Relaxed structures from a DFT study of Ga on Al's site near the interface of amorphous Al2O3 on amorphous InGaZn4O7

They can include metastable forms and reference structures, such as a clean host or a free molecule. Learned potentials proposed many of the starting structures, and made any amorphous part.

A periodic cell (Al51Ga12In11O155Zn44), relaxed in r2SCAN:
273
Lattice="11 0 0 0 11 0 0 0 25.5228" pbc="T T T"
O 2.166 0.336 0.02
Al 3.612 1.364 0.074
Zn 3.568 4.417 0.055
Zn 0.524 1.316 0.221
O 5.529 3.945 0.175
O 8.546 7.753 0.169
Al 10.661 4.574 0.364
Zn 2.22 6.979 0.429
Zn 10.499 7.901 0.444
Zn 5.083 8.649 0.389
Ga 6.642 0.51 0.534
O 7.002 9.741 0.596
In 7.54 5.817 0.656
O 3.206 8.85 0.823
Zn 8.613 2.307 1.446
O 6.001 7.2 1.431
O 2.982 5.598 1.464
O 3.959 1.883 1.728
O 10.409 1.55 1.853
O 6.872 1.374 2.142
O 7.756 3.991 2.071
O 0.872 7.6 2.098
In 7.743 8.45 2.126
O 10.836 4.466 2.155
In 5.699 3.205 2.286
Zn 4.457 6.521 2.395
Zn 1.341 5.689 2.601
O 8.698 6.604 2.567
Zn 2.36 8.898 2.667
Zn 10.728 10.889 2.819
O 9.538 9.363 2.958
O 1.674 10.681 3.05
Ga 3.048 0.954 3.071
Zn 0.327 2.769 3.181
O 4.869 4.881 3.336
Zn 10.476 7.679 3.534
In 8.944 4.822 3.645
O 3.796 7.903 3.641
O 6.948 9.579 3.66
O 2.155 2.433 3.818
O 4.404 10.979 3.829
Zn 6.309 0.619 3.862
O 5.478 2.513 4.397
O 1.948 5.455 4.459
Zn 5.264 8.953 4.456
Ga 8.645 10.012 4.607
O 10.196 3.359 4.718
In 3.429 3.84 4.68
O 10.283 0.159 4.804
Zn 5.734 5.758 4.847
O 0.925 8.367 4.848
O 9.96 6.294 5.046
Zn 2.604 7.289 5.089
O 7.562 5.019 5.279
Zn 1.009 10.31 5.262
O 7.668 0.436 5.36
O 6.355 7.388 5.58
Zn 4.313 0.537 5.704
In 0.378 4.812 5.763
O 8.927 8.633 5.796
Zn 9.441 1.578 5.911
Ga 8.129 6.86 5.921
O 4.648 4.666 6.106
O 2.461 0.249 6.179
In 6.459 3.243 6.181
O 5.063 9.763 6.218
In 10.754 7.935 6.607
O 1.851 3.579 6.663
O 3.276 7.724 6.837
Zn 6.655 10.795 6.919
O 5.417 1.461 7.048
Zn 1.543 1.652 7.023
O 8.214 2.474 7.135
Zn 5.374 8.157 7.259
O 0.592 6.157 7.436
O 0.784 9.516 7.421
Zn 2.856 9.601 7.396
O 10.727 1.489 7.585
O 8.758 6.889 7.736
Zn 4.693 5.114 7.99
O 6.261 4.034 8.211
Zn 2.368 6.784 8.223
O 6.774 9.599 8.427
Zn 9.72 2.869 8.532
Ga 1.993 3.831 8.526
O 5.606 6.754 8.541
Zn 4.25 1.179 8.576
Zn 0.068 10.844 8.624
Zn 7.004 2.337 8.775
O 2.583 2.116 8.896
Zn 7.311 5.62 8.854
Zn 10.255 5.718 8.944
O 3.87 10.294 8.921
O 3.13 5.121 9.137
In 8.37 8.5 9.169
O 8.805 4.468 9.331
O 0.41 4.001 9.412
O 9.539 10.143 9.68
O 2.362 7.732 9.84
O 5.704 1.387 9.93
O 8.575 2.036 10.051
Zn 5.711 10.223 10.07
O 10.427 7.153 10.238
O 1.182 10.968 10.241
O 7.535 7.066 10.425
Zn 5.53 7.278 10.396
In 2.858 9.603 10.683
Ga 8.578 0.373 10.812
In 2.153 1.694 10.981
Ga 1.076 7.26 11.034
Ga 8.43 3.67 11.089
Zn 3.471 5.111 11.221
O 4.778 8.841 11.248
O 6.608 3.908 11.319
O 7.2 10.346 11.33
Ga 5.421 2.475 11.375
Zn 0.415 4.388 11.372
Zn 10.803 9.992 11.396
O 3.718 3.187 11.526
Zn 8.983 6.941 11.739
O 3.488 0.305 11.813
O 9.611 4.929 11.827
O 4.945 6.139 11.938
O 1.7 5.767 12.022
O 1.197 8.806 12.024
O 9.791 0.423 12.179
O 0.73 2.655 12.167
O 9.399 8.648 12.636
Zn 6.482 5.307 12.748
O 8.44 2.619 12.844
Zn 4.756 7.84 12.982
Zn 7.75 9.591 13.017
O 5.635 1.621 13.11
Ga 10.175 1.983 13.139
Al 4.129 0.52 13.412
O 8.009 6.235 13.595
Zn 0.014 8.564 13.661
Zn 9.658 5.256 13.779
O 3.014 7.51 13.845
Zn 4.297 3.267 14
Al 1.986 6.062 14
Ga 7.106 2.427 14.089
Zn 1.571 2.651 14.137
O 6.361 8.333 14.105
O 2.696 4.412 14.195
O 0.196 6.647 14.184
O 3.198 1.647 14.286
O 6.185 4.081 14.298
O 4.242 9.97 14.334
O 0.193 1.218 14.424
O 10.465 3.678 14.383
O 7.221 10.659 14.592
O 1.247 9.579 14.804
Al 2.872 8.888 14.919
Al 7.595 7.313 14.961
Al 5.812 9.77 15.255
Al 0.375 10.942 15.531
O 7.786 1.908 15.739
O 9.099 7.773 15.842
O 1.781 5.994 15.947
O 9.713 10.393 15.945
Al 8.15 0.203 15.963
Al 5.885 4.783 16.021
O 4.323 5.686 15.974
Al 0.132 6.707 16.018
O 4.582 3.255 16.086
Al 10.713 3.728 16.102
Al 2.932 4.428 16.097
O 1.455 3.224 16.228
O 6.789 6.393 16.202
O 5.322 0.165 16.555
O 10.088 5.378 16.562
O 3.2 8.363 16.562
O 6.465 8.942 16.7
O 0.985 0.415 17.035
Al 4.833 1.811 17.049
O 7.396 4.164 16.956
Al 9.732 8.952 16.991
O 0.338 8.174 17.066
O 9.839 2.797 17.26
Al 3.514 6.469 17.385
Al 1.567 1.941 17.478
Al 7.902 2.518 17.527
Al 8.539 5.377 17.526
O 7.749 0.118 17.719
Al 6.404 7.472 17.77
Al 1.94 8.611 17.796
O 3.272 1.614 17.872
O 3.038 4.705 17.886
Al 6.113 10.292 17.983
O 6.104 2.401 18.177
O 5.025 6.532 18.405
O 7.768 6.618 18.538
O 2.433 7.159 18.627
O 9.454 9.464 18.662
O 1.06 2.873 18.891
O 2.351 9.913 18.87
O 5.887 8.839 19.038
Al 10.142 3.068 19.119
O 9.203 4.633 19.083
Ga 3.367 0.41 19.246
O 8.657 1.997 19.15
O 5.198 0.209 19.339
Al 8.938 0.217 19.287
Al 2.438 4.063 19.375
Al 5.72 3.132 19.723
O 3.895 3.134 20.094
O 6.444 4.731 20.069
O 1.154 5.194 20.069
Al 8.21 5.688 20.131
Al 5.186 5.973 20.075
Al 10.044 8.634 20.091
O 0.743 8.279 20.151
O 10.504 0.319 20.258
Al 1.996 6.816 20.314
O 9.274 7.129 20.447
Al 5.003 8.723 20.566
Al 1.716 9.699 20.591
O 7.74 10.8 20.59
O 3.573 5.675 20.68
O 2.452 0.343 20.846
Al 6.123 0.405 20.933
O 10.523 3.04 20.945
O 3.193 8.515 21.025
O 5.855 2.129 21.173
O 5.794 7.238 21.182
Al 0.596 4.31 21.459
Al 10.706 1.414 21.629
O 9.589 9.238 21.714
O 5.255 10.04 21.678
Al 4.184 2.682 21.864
O 8.424 5.576 22.003
O 2.215 3.717 22.088
O 1.817 6.642 22.154
Al 9.031 7.335 22.185
Al 8.432 10.522 22.25
O 1.081 9.902 22.397
Al 3.291 5.376 22.533
Al 2.337 0.33 22.637
O 9.225 1.168 22.571
O 3.93 1.189 22.808
O 4.699 4.13 22.825
Al 2.918 8.108 22.814
O 1.026 1.572 22.941
O 6.818 0.366 22.994
O 10.811 4.786 22.988
O 7.626 7.98 22.985
Al 5.958 7.276 23.077
O 4.189 6.895 23.166
Al 8.962 4.597 23.333
O 10.423 7.476 23.305
O 7.542 3.416 23.394
Al 10.624 9.296 23.388
Al 5.059 10.598 23.418
Al 7.882 1.697 23.571
O 3.281 9.864 23.572
Al 0.813 6.345 23.689
Al 1.632 3.26 23.811
O 8.964 9.968 23.928
Al 6.034 4.257 23.992
O 2.276 5.102 24.105
O 5.765 8.899 24.11
O 6.525 5.922 24.183
O 1.918 7.86 24.283
Al 7.697 8.905 24.561
O 3.012 2.754 24.796
O 5.046 0.44 25.112
O 0.38 3.151 25.133
O 9.062 4.743 25.122
O 0.29 9.553 25.111
Al 2.117 9.581 25.063
O 7.993 1.507 25.296
O 0.329 6.137 25.454

A periodic cell (Al51Ga12In11O155Zn44), relaxed in r2SCAN:
273
Lattice="11 0 0 0 11 0 0 0 25.5228" pbc="T T T"
Al 3.604 1.343 0.047
Zn 3.553 4.387 0.05
Zn 0.539 1.325 0.203
O 5.505 3.884 0.173
O 8.544 7.744 0.172
Al 10.664 4.575 0.36
Zn 2.232 6.956 0.375
Zn 5.071 8.625 0.374
Ga 6.625 0.489 0.514
Zn 10.498 7.888 0.46
O 6.982 9.718 0.578
In 7.543 5.805 0.664
O 3.189 8.83 0.789
Zn 8.604 2.29 1.423
O 2.977 5.592 1.444
O 5.992 7.19 1.427
O 3.942 1.856 1.705
O 10.411 1.547 1.836
O 6.858 1.355 2.119
O 7.75 3.97 2.066
O 0.858 7.592 2.098
In 7.732 8.443 2.121
O 10.834 4.468 2.151
In 5.688 3.187 2.276
Zn 4.447 6.511 2.387
Zn 1.342 5.692 2.589
O 8.674 6.589 2.562
Zn 2.35 8.888 2.634
Zn 10.719 10.884 2.8
O 9.531 9.356 2.95
O 1.667 10.671 3.034
Ga 3.04 0.944 3.059
Zn 0.323 2.766 3.169
O 4.86 4.87 3.327
Zn 10.474 7.679 3.539
In 8.938 4.81 3.639
O 3.786 7.902 3.624
O 6.942 9.578 3.652
O 2.152 2.428 3.806
O 4.397 10.974 3.823
Zn 6.304 0.614 3.85
O 5.477 2.505 4.386
Zn 5.253 8.953 4.443
O 1.945 5.458 4.45
Ga 8.641 10.014 4.598
O 10.196 3.357 4.713
In 3.42 3.837 4.675
O 10.28 0.16 4.791
Zn 5.732 5.75 4.833
O 0.918 8.368 4.851
O 9.95 6.295 5.037
Zn 2.6 7.295 5.081
Zn 1.009 10.313 5.241
O 7.667 0.439 5.349
O 7.558 5.012 5.274
O 6.349 7.382 5.568
Zn 4.308 0.535 5.697
In 0.374 4.818 5.753
O 8.92 8.634 5.788
Zn 9.44 1.579 5.905
Ga 8.125 6.859 5.91
O 4.646 4.66 6.099
O 2.453 0.248 6.171
In 6.455 3.239 6.175
O 5.067 9.763 6.207
In 10.747 7.943 6.608
O 1.847 3.584 6.653
O 3.271 7.73 6.83
Zn 6.654 10.8 6.909
O 5.411 1.463 7.038
Zn 1.541 1.655 7.017
O 8.21 2.471 7.133
Zn 5.367 8.157 7.246
O 0.589 6.163 7.428
O 0.779 9.517 7.428
Zn 2.845 9.606 7.395
O 10.725 1.495 7.581
O 8.754 6.895 7.728
Zn 4.693 5.12 7.98
O 6.261 4.041 8.205
Zn 2.362 6.795 8.22
O 6.772 9.613 8.423
Zn 9.719 2.876 8.529
Ga 1.992 3.84 8.516
O 5.606 6.761 8.534
Zn 4.252 1.189 8.572
Zn 0.066 10.852 8.623
Zn 7.007 2.348 8.776
Zn 7.311 5.628 8.847
O 2.581 2.125 8.884
Zn 10.257 5.728 8.939
O 3.865 10.304 8.914
O 3.128 5.131 9.127
In 8.366 8.511 9.159
O 8.806 4.477 9.329
O 0.411 4.013 9.406
O 9.536 10.151 9.677
O 2.362 7.744 9.838
O 5.705 1.397 9.927
O 8.575 2.05 10.056
Zn 5.71 10.233 10.065
O 10.432 7.163 10.233
O 1.179 10.98 10.241
O 7.535 7.077 10.419
Zn 5.53 7.287 10.39
In 2.857 9.619 10.68
Ga 8.575 0.381 10.807
In 2.155 1.708 10.973
Ga 1.078 7.278 11.037
Ga 8.434 3.688 11.09
Zn 3.471 5.121 11.215
O 4.775 8.851 11.239
O 6.612 3.919 11.324
O 7.199 10.352 11.329
Ga 5.423 2.486 11.374
Zn 0.418 4.412 11.365
Zn 10.8 10 11.396
O 3.719 3.199 11.51
Zn 8.985 6.958 11.732
O 3.493 0.324 11.806
O 9.614 4.951 11.825
O 4.942 6.151 11.936
O 1.705 5.787 12.029
O 1.201 8.822 12.029
O 9.789 0.437 12.174
O 0.733 2.677 12.151
O 9.411 8.661 12.632
Zn 6.481 5.32 12.748
O 8.457 2.65 12.86
Zn 4.742 7.856 12.974
Zn 7.751 9.589 13.012
O 5.646 1.635 13.111
Ga 10.188 1.998 13.12
Al 4.13 0.545 13.407
O 8.007 6.249 13.594
Zn 0.021 8.595 13.676
Zn 9.667 5.292 13.778
O 3.015 7.545 13.865
Zn 4.313 3.285 14.018
Al 2.005 6.088 14.005
Ga 7.117 2.439 14.096
Zn 1.578 2.698 14.131
O 6.346 8.335 14.092
O 2.725 4.445 14.204
O 0.217 6.678 14.207
O 3.203 1.681 14.276
O 6.192 4.091 14.304
O 4.235 9.997 14.326
O 0.208 1.256 14.404
O 10.515 3.734 14.375
O 7.223 10.645 14.591
O 1.245 9.629 14.819
Al 2.867 8.93 14.934
Al 7.574 7.324 14.959
Al 5.798 9.773 15.244
Al 0.376 0.003 15.54
O 7.798 1.901 15.748
O 9.051 7.829 15.828
O 9.723 10.428 15.948
Al 8.139 0.194 15.963
Al 5.895 4.79 16.03
O 4.343 5.711 15.995
O 1.819 6.024 15.968
Al 0.179 6.722 16.035
O 4.605 3.269 16.114
Al 10.748 3.78 16.094
Al 2.962 4.45 16.119
O 1.486 3.273 16.231
O 6.815 6.387 16.218
O 5.34 0.172 16.538
O 10.102 5.425 16.576
O 3.187 8.431 16.586
O 6.375 8.909 16.691
O 7.403 4.167 16.948
O 0.93 0.533 17.042
Al 9.729 8.971 16.962
Al 4.861 1.807 17.062
O 0.329 8.197 17.057
O 9.853 2.862 17.232
Al 3.502 6.496 17.399
Al 1.612 2.012 17.498
Al 7.961 2.548 17.514
Al 8.539 5.385 17.524
O 7.747 0.022 17.711
Al 6.407 7.463 17.785
Al 1.917 8.655 17.818
O 3.297 1.597 17.87
O 3.058 4.729 17.911
Al 6.091 10.257 17.968
O 6.167 2.363 18.181
O 5.013 6.554 18.429
O 7.768 6.606 18.562
O 2.407 7.198 18.621
O 9.471 9.424 18.665
O 1.089 2.935 18.907
O 2.149 10.021 18.864
O 8.777 1.907 19.089
Al 10.193 3.074 19.093
O 9.16 4.575 19.077
O 5.952 8.826 19.065
Al 8.936 0.144 19.238
O 5.162 0.176 19.316
Ga 3.331 0.384 19.259
Al 2.497 4.178 19.463
Al 5.727 3.089 19.711
O 6.44 4.687 20.048
O 3.922 3.089 20.093
O 1.126 5.282 20.067
Al 8.168 5.611 20.145
Al 5.179 5.929 20.073
Al 9.978 8.489 20.062
O 0.703 8.388 20.179
O 10.64 0.242 20.274
Al 2.005 6.957 20.333
Al 1.142 10.13 20.444
O 9.318 6.977 20.467
O 3.56 5.568 20.633
Al 5.023 8.643 20.566
O 7.755 10.803 20.558
O 2.365 0.433 20.832
Al 6.116 0.355 20.89
O 10.529 3.022 20.935
O 3.293 8.329 20.981
O 5.892 2.081 21.156
O 5.841 7.157 21.186
Al 0.566 4.351 21.426
O 9.498 9.167 21.649
Al 10.731 1.426 21.675
O 5.269 9.992 21.651
Al 4.231 2.63 21.846
O 8.359 5.53 22.026
O 2.182 3.746 22.054
O 1.819 6.625 22.144
Al 9.012 7.282 22.192
Al 8.404 10.479 22.225
O 0.917 10.064 22.391
O 9.22 1.127 22.531
Al 3.272 5.327 22.51
Al 2.319 0.316 22.62
O 3.939 1.143 22.774
O 4.698 4.078 22.817
Al 2.957 8.06 22.753
O 6.819 0.319 22.978
O 1.036 1.617 22.965
O 10.78 4.792 22.971
O 7.617 7.92 23.013
Al 5.958 7.209 23.082
O 4.196 6.82 23.163
Al 8.943 4.568 23.345
O 10.417 7.475 23.285
O 7.537 3.37 23.406
Al 10.594 9.291 23.396
Al 5.045 10.559 23.384
O 3.238 9.836 23.495
Al 7.882 1.651 23.555
Al 0.805 6.345 23.667
Al 1.625 3.263 23.787
O 8.944 9.94 23.9
Al 6.023 4.208 24.002
O 2.264 5.085 24.097
O 5.736 8.863 24.088
O 6.516 5.871 24.212
O 1.921 7.855 24.232
Al 7.682 8.877 24.556
O 3.009 2.733 24.765
Al 2.1 9.556 25.021
O 5.032 0.408 25.082
O 0.385 3.158 25.13
O 9.059 4.725 25.13
O 0.277 9.52 25.11
O 8 1.46 25.28
O 0.328 6.138 25.439
O 2.159 0.313 25.494

A periodic cell (Al51Ga12In11O155Zn44), relaxed in HSE06:
273
Lattice="11 0 0 0 11 0 0 0 25.5228" pbc="T T T"
Al 3.612 1.34 0.031
Zn 3.565 4.385 0.042
Zn 0.55 1.34 0.179
O 5.512 3.877 0.167
O 8.556 7.758 0.17
Al 10.681 4.588 0.341
Zn 2.237 6.966 0.357
Zn 10.511 7.897 0.442
Zn 5.082 8.631 0.359
Ga 6.633 0.491 0.497
O 6.99 9.722 0.564
In 7.567 5.823 0.662
O 3.193 8.835 0.766
Zn 8.614 2.284 1.411
O 2.993 5.609 1.425
O 6.003 7.201 1.412
O 3.954 1.848 1.689
O 10.432 1.551 1.824
O 6.863 1.355 2.1
O 7.772 3.97 2.059
O 10.861 4.481 2.125
O 0.865 7.597 2.1
In 7.742 8.449 2.104
In 5.719 3.192 2.261
Zn 4.459 6.522 2.377
O 8.639 6.579 2.545
Zn 1.362 5.7 2.575
Zn 2.365 8.899 2.61
Zn 10.724 10.892 2.794
O 9.536 9.357 2.938
O 1.682 10.682 3.036
Ga 3.055 0.959 3.052
Zn 0.333 2.79 3.155
O 4.873 4.873 3.304
Zn 10.493 7.702 3.548
In 8.94 4.821 3.633
O 3.795 7.914 3.619
O 6.956 9.581 3.627
O 4.401 0.014 3.847
O 2.18 2.45 3.793
Zn 6.306 0.642 3.854
O 5.543 2.543 4.359
O 1.962 5.463 4.447
Zn 5.288 8.941 4.438
In 3.442 3.859 4.635
Ga 8.638 10.008 4.582
O 10.211 3.391 4.691
O 10.272 0.157 4.78
Zn 5.759 5.714 4.83
O 0.921 8.378 4.871
O 9.964 6.299 5.015
Zn 2.608 7.316 5.079
Zn 1.005 10.321 5.218
O 7.672 0.422 5.349
O 7.583 5.015 5.279
O 6.345 7.365 5.556
Zn 4.261 0.468 5.733
In 0.389 4.831 5.736
O 8.927 8.62 5.756
Zn 9.423 1.549 5.928
Ga 8.121 6.86 5.9
O 4.642 4.641 6.085
O 2.408 0.228 6.211
In 6.447 3.22 6.182
O 5.098 9.743 6.197
In 10.734 7.935 6.601
O 1.809 3.591 6.678
O 3.245 7.737 6.85
Zn 6.638 10.81 6.912
O 5.374 1.461 7.023
Zn 1.524 1.669 7.04
O 8.187 2.454 7.142
Zn 5.322 8.134 7.229
O 0.564 6.163 7.419
O 0.729 9.479 7.479
Zn 2.761 9.591 7.46
O 10.704 1.48 7.597
O 8.743 6.921 7.721
Zn 4.691 5.123 7.972
O 6.262 4.05 8.188
Zn 2.329 6.793 8.239
Zn 9.703 2.865 8.546
Ga 1.976 3.844 8.533
O 5.607 6.765 8.537
O 6.776 9.664 8.456
Zn 4.241 1.189 8.582
Zn 0.041 10.841 8.652
Zn 6.997 2.374 8.804
Zn 7.316 5.637 8.836
O 2.565 2.131 8.903
O 3.839 10.308 8.923
Zn 10.258 5.727 8.963
O 3.123 5.131 9.117
In 8.337 8.525 9.136
O 8.797 4.478 9.341
O 0.405 4.021 9.431
O 9.512 10.135 9.705
O 5.689 1.414 9.937
O 2.364 7.753 9.854
O 8.565 2.053 10.078
Zn 5.715 10.254 10.098
O 10.463 7.135 10.273
O 1.181 10.976 10.256
O 7.548 7.104 10.412
Zn 5.538 7.29 10.399
In 2.858 9.624 10.694
Ga 8.576 0.385 10.83
In 2.151 1.701 10.986
Ga 8.431 3.688 11.109
Ga 1.102 7.275 11.067
Zn 3.481 5.114 11.236
O 4.772 8.856 11.242
Ga 5.414 2.481 11.399
O 6.613 3.904 11.354
Zn 0.415 4.413 11.395
Zn 10.795 9.984 11.405
O 7.186 10.404 11.381
O 3.714 3.192 11.506
Zn 8.993 6.972 11.73
O 3.486 0.325 11.828
O 9.604 4.944 11.846
O 4.954 6.157 11.945
O 1.21 8.824 12.046
O 1.719 5.784 12.053
O 9.808 0.445 12.171
O 0.741 2.671 12.165
O 9.421 8.667 12.652
Zn 6.481 5.313 12.775
O 8.466 2.643 12.889
Zn 4.742 7.866 12.982
Zn 7.761 9.597 13.034
O 5.638 1.643 13.137
Ga 10.197 1.992 13.131
Al 4.124 0.548 13.426
O 8.005 6.258 13.613
Zn 0.036 8.593 13.697
Zn 9.668 5.299 13.798
O 3.021 7.553 13.89
Al 2.02 6.09 14.035
Ga 7.124 2.435 14.118
Zn 4.318 3.273 14.071
O 6.349 8.345 14.107
Zn 1.576 2.704 14.153
O 2.737 4.45 14.232
O 0.234 6.681 14.236
O 3.198 1.68 14.291
O 6.198 4.084 14.331
O 0.201 1.262 14.429
O 10.532 3.747 14.394
O 4.237 10.004 14.35
O 7.231 10.649 14.619
O 1.251 9.642 14.847
Al 7.569 7.331 14.977
Al 2.868 8.937 14.958
Al 5.805 9.779 15.26
Al 0.381 0.015 15.566
O 7.803 1.899 15.773
O 9.038 7.841 15.848
Al 8.141 0.194 15.991
O 4.348 5.706 16.016
O 1.833 6.027 15.993
O 9.73 10.435 15.971
O 4.616 3.267 16.146
Al 10.762 3.793 16.109
Al 2.971 4.454 16.143
Al 5.901 4.79 16.051
Al 0.198 6.72 16.058
O 6.808 6.391 16.229
O 1.495 3.284 16.252
O 5.352 0.177 16.559
O 10.11 5.435 16.591
O 3.184 8.43 16.605
O 6.366 8.908 16.704
O 7.412 4.175 16.959
Al 9.731 8.973 16.973
O 0.935 0.557 17.059
Al 4.876 1.806 17.094
O 0.329 8.195 17.069
O 9.86 2.889 17.246
Al 3.504 6.497 17.412
Al 1.626 2.027 17.517
Al 7.975 2.56 17.525
Al 8.552 5.381 17.541
O 7.754 0.007 17.73
Al 6.411 7.461 17.794
Al 1.914 8.648 17.832
O 3.307 1.597 17.89
O 3.068 4.732 17.93
Al 6.1 10.252 17.98
O 6.184 2.371 18.201
O 5.014 6.565 18.442
O 7.771 6.6 18.567
O 2.405 7.194 18.63
O 9.487 9.427 18.675
O 1.098 2.947 18.922
O 2.146 10.018 18.868
O 8.797 1.902 19.082
Al 10.203 3.078 19.101
O 9.163 4.577 19.094
O 5.968 8.824 19.076
Al 8.946 0.142 19.243
O 5.167 0.172 19.321
Ga 3.337 0.368 19.26
Al 2.51 4.187 19.482
Al 5.735 3.098 19.725
O 3.937 3.101 20.105
O 6.444 4.695 20.058
O 1.137 5.286 20.077
Al 5.185 5.935 20.081
Al 9.989 8.495 20.071
Al 8.17 5.619 20.151
O 0.712 8.39 20.189
O 10.646 0.242 20.28
Al 2.017 6.956 20.339
Al 1.144 10.133 20.449
O 9.313 6.991 20.468
O 3.569 5.57 20.64
Al 5.04 8.642 20.571
O 7.766 10.81 20.562
O 2.372 0.428 20.83
Al 6.126 0.358 20.891
O 10.538 3.021 20.939
O 3.312 8.325 20.979
O 5.899 2.082 21.16
O 5.852 7.158 21.193
Al 0.575 4.349 21.427
O 5.281 9.996 21.648
Al 10.743 1.424 21.676
O 9.507 9.172 21.654
Al 4.243 2.634 21.851
O 8.37 5.537 22.025
O 2.191 3.751 22.051
O 1.835 6.627 22.142
Al 9.019 7.287 22.192
Al 8.417 10.489 22.225
O 0.919 10.08 22.391
O 9.233 1.131 22.532
Al 3.28 5.328 22.509
Al 2.326 0.322 22.615
Al 2.976 8.057 22.746
O 3.944 1.146 22.771
O 4.708 4.077 22.826
O 6.83 0.325 22.971
O 1.048 1.625 22.957
O 10.787 4.801 22.965
O 7.628 7.917 23.018
Al 5.97 7.208 23.084
O 4.209 6.818 23.164
Al 8.954 4.58 23.344
O 10.428 7.479 23.274
O 7.553 3.378 23.407
Al 10.602 9.293 23.385
Al 5.052 10.56 23.375
Al 7.891 1.658 23.545
O 3.248 9.838 23.48
Al 0.815 6.349 23.653
Al 1.636 3.271 23.778
O 8.953 9.944 23.894
Al 6.037 4.212 24.005
O 2.273 5.088 24.09
O 5.746 8.867 24.075
O 6.528 5.872 24.219
O 1.931 7.862 24.212
Al 7.691 8.882 24.549
O 3.004 2.733 24.767
Al 2.107 9.56 24.996
O 5.041 0.407 25.07
O 0.388 3.17 25.108
O 9.072 4.745 25.124
O 0.287 9.521 25.093
O 8.004 1.462 25.266
O 0.342 6.151 25.423
O 2.165 0.314 25.473
